Relaxed crystal structures

Rb2WS4 (P21/m), relaxed in r2SCAN:
{"group": "P2_1/m", "cell": {"a": 6.928, "b": 7.083, "c": 9.664, "beta": 109.96}, "sites": [["Rb", "2e", 0.7973, 0.25, 0.4779], ["Rb", "2e", 0.6587, 0.25, 0.9025], ["W", "2e", 0.1791, 0.25, 0.2735], ["S", "2e", 0.3291, 0.25, 0.515], ["S", "2e", 0.4075, 0.25, 0.1618], ["S", "4f", -0.0181, 1.001, 0.2083]]}

RbGaS3 (P21/c), relaxed in r2SCAN:
{"group": "P2_1/c", "cell": {"a": 7.368, "b": 12.176, "c": 6.5, "beta": 103.92}, "sites": [["Rb", "4e", 0.26, 0.0858, 0.286], ["Ga", "4e", 0.185, 0.7292, 0.183], ["S", "4e", 0.0117, 0.6733, 0.866], ["S", "4e", 0.307, 0.5804, 0.3839], ["S", "4e", 0.4414, 0.6706, 0.6524]]}

RbGa3S5 (P21), relaxed in r2SCAN:
{"group": "P2_1", "cell": {"a": 7.282, "b": 6.105, "c": 9.94, "beta": 99.86}, "sites": [["Rb", "2a", 0.9616, 0.48, 0.8611], ["Ga", "2a", 0.4748, 0.0909, 0.8994], ["Ga", "2a", 0.1443, 0.0437, 0.5828], ["Ga", "2a", 0.6429, 0.0502, 0.5745], ["S", "2a", 0.817, 0.4693, 0.1993], ["S", "2a", 0.289, 0.4685, 0.2085], ["S", "2a", 0.4697, 0.4597, 0.8873], ["S", "2a", 0.1335, 0.4321, 0.5504], ["S", "2a", 0.6395, 0.4366, 0.55]]}

RbGa3S5 (I212121), relaxed in r2SCAN:
{"group": "I2_12_12_1", "cell": {"a": 10.754, "b": 15.512, "c": 5.074}, "sites": [["Rb", "4a", 0.0903, 0, 0.25], ["Ga", "4b", 0.25, 0.2437, 0], ["Ga", "4c", 0, 0.25, 0.5425], ["Ga", "4b", 0.25, 0.5797, 0], ["S", "4a", 0.6224, 0, 0.25], ["S", "8d", 0.1246, 0.1577, 0.7634], ["S", "8d", 0.88, 0.1664, 0.252]]}

RbInS2 (I4/mcm), relaxed in r2SCAN:
{"group": "I4/mcm", "cell": {"a": 8.073, "c": 6.791}, "sites": [["Rb", "4a", 0, 0, 0.25], ["In", "4b", 0, 0.5, 0.25], ["S", "8h", 0.161, 0.661, 0]]}

RbGa3S5 (I212121), relaxed in PBE:
{"group": "I2_12_12_1", "cell": {"a": 10.888, "b": 15.718, "c": 5.13}, "sites": [["Rb", "4a", 0.0864, 0, 0.25], ["Ga", "4b", 0.25, 0.244, 0], ["Ga", "4c", 0, 0.25, 0.5443], ["Ga", "4b", 0.25, 0.58, 0], ["S", "4a", 0.6231, 0, 0.25], ["S", "8d", 0.1245, 0.158, 0.765], ["S", "8d", 0.8804, 0.1663, 0.2524]]}
